Relaxed surfaces of CaGeO3 (I41/a)

Miller indices refer to the conventional cell with roughly a = 12.5 Å, c = 12.4 Å. A slab's termination, or an adsorbate's site, needn't be the most stable one. Unless it was free, the lattice is the bulk crystal's, which may come from another functional.

A (001) slab (32 Ca, 32 Ge and 96 O atoms), relaxed in r2SCAN with the first 62 atoms held:
160
Lattice="12.5191 0 0 0 12.5191 0 0 0 26.9946" pbc="T T F"
O 6.641 0.833 11.346
O 5.878 5.426 11.346
O 2.803 1.389 11.628
O 9.717 4.871 11.628
O 3.611 7.24 11.703
O 8.908 11.538 11.703
O 11.227 2.622 11.896
O 1.293 3.637 11.896
O 7.301 8.542 11.916
O 5.218 10.236 11.916
Ge 1.584 0.185 12.236
Ge 10.935 6.074 12.236
Ge 3.13 3.13 12.324
Ge 9.389 3.13 12.324
Ca 7.817 6.303 12.292
Ca 3.13 9.389 12.324
Ca 9.389 9.389 12.324
Ca 4.703 12.476 12.292
Ge 7.844 0.185 12.413
Ge 4.675 6.074 12.413
Ca 1.557 6.303 12.357
Ca 10.962 12.476 12.357
O 1.042 8.542 12.733
O 11.477 10.236 12.733
O 4.967 2.622 12.753
O 7.552 3.637 12.753
O 9.87 7.24 12.946
O 2.649 11.538 12.946
O 9.062 1.389 13.021
O 3.457 4.871 13.021
O 0.382 0.833 13.303
O 12.137 5.426 13.303
O 5.73 6.8 13.692
O 6.789 11.979 13.692
Ca 6.26 9.389 13.845
Ca 0 3.13 13.895
Ge 6.26 3.13 13.87
Ge 0 9.389 13.87
O 2.59 2.601 14.048
O 9.929 3.659 14.048
O 3.963 9.007 14.437
O 8.556 9.771 14.437
O 4.519 0.327 14.719
O 8 5.932 14.719
O 2.149 6.741 14.793
O 10.37 12.038 14.793
O 6.767 1.837 14.987
O 5.752 4.422 14.987
O 11.672 8.348 15.007
O 0.847 10.431 15.007
Ge 3.315 1.545 15.327
Ge 9.204 4.714 15.327
Ca 0 0 15.415
Ge 6.26 0 15.415
Ca 9.432 1.573 15.448
Ca 3.087 4.687 15.448
Ca 0 6.26 15.415
Ge 6.26 6.26 15.415
Ca 9.432 7.832 15.382
Ca 3.087 10.946 15.382
Ge 3.315 7.805 15.503
Ge 9.204 10.974 15.503
O 12.272 0.747 7.605
Ge 6.26 3.13 7.555
O 0.247 5.513 7.605
Ca 0 3.13 7.743
Ge 0 9.389 7.655
Ca 6.26 9.389 7.838
O 8.452 8.664 7.939
O 4.067 10.115 7.939
O 10.271 2.729 8.2
O 2.248 3.531 8.2
O 8.401 0.475 8.63
O 4.118 5.784 8.63
O 10.632 6.584 8.603
O 1.887 12.194 8.603
O 5.377 2.105 8.705
O 7.142 4.154 8.705
O 0.463 8.079 8.843
O 12.056 10.7 8.843
Ge 9.377 7.783 9.136
Ge 3.142 10.995 9.136
Ge 0.102 0.006 9.199
Ge 12.417 6.253 9.199
Ca 6.296 0.096 9.26
Ge 9.623 1.533 9.261
Ca 3.046 1.643 9.274
Ca 9.473 4.616 9.274
Ge 2.897 4.726 9.261
Ca 6.224 6.164 9.26
Ca 3.179 7.815 9.309
Ca 9.34 10.964 9.309
O 5.509 8.273 9.627
O 7.01 10.506 9.627
O 0.605 1.865 9.768
O 11.914 4.394 9.768
O 10.807 0.327 9.896
O 1.713 5.933 9.896
O 8.334 6.608 9.93
O 4.185 12.171 9.93
O 10.109 9.001 10.177
O 2.411 9.778 10.177
O 8.864 2.599 10.574
O 3.655 3.661 10.574
Ca 6.26 3.13 10.74
Ge 0 3.13 10.814
Ca 0 9.389 10.771
Ge 6.26 9.389 10.786
O 11.978 6.801 10.966
O 0.541 11.977 10.966
O 6.729 8.106 15.814
O 5.79 10.673 15.814
O 11.673 2.082 15.893
O 0.846 4.177 15.893
O 2.144 0.453 16.015
O 10.375 5.806 16.015
O 4.507 6.596 16.1
O 8.012 12.183 16.1
O 3.902 2.742 16.436
O 8.617 3.518 16.436
O 2.465 8.49 16.907
O 10.054 10.288 16.907
Ge 6.26 9.389 16.972
O 5.777 0.563 17.127
Ge 0 3.13 17.061
Ca 6.26 3.13 17.121
O 6.742 5.696 17.127
Ca 0 9.389 17.309
O 8.839 7.656 17.645
O 3.681 11.122 17.645
O 0.351 7.062 17.722
O 12.168 11.717 17.722
O 9.787 0.864 17.934
O 2.732 5.396 17.934
O 4.918 8.828 17.974
O 7.601 9.951 17.974
O 1.055 2.231 18.131
O 11.464 4.028 18.131
Ge 1.985 6.914 18.157
Ge 10.534 11.865 18.157
Ca 10.847 6.261 18.366
Ge 7.799 6.385 18.43
Ge 9.285 9.315 18.39
Ge 3.234 9.464 18.39
Ge 4.72 12.393 18.43
Ca 1.672 12.518 18.366
Ca 3.119 3.112 18.58
Ca 9.4 3.147 18.58
Ca 4.893 6.308 18.664
Ca 7.626 12.47 18.664
O 10.829 8.644 18.833
O 1.69 10.135 18.833
O 7.404 2.207 18.863
O 5.115 4.053 18.863
O 3.554 0.984 19.026
O 8.965 5.275 19.026
O 2.989 7.79 19.303
O 9.531 10.989 19.303
O 6.745 7.097 19.556
O 5.774 11.682 19.556
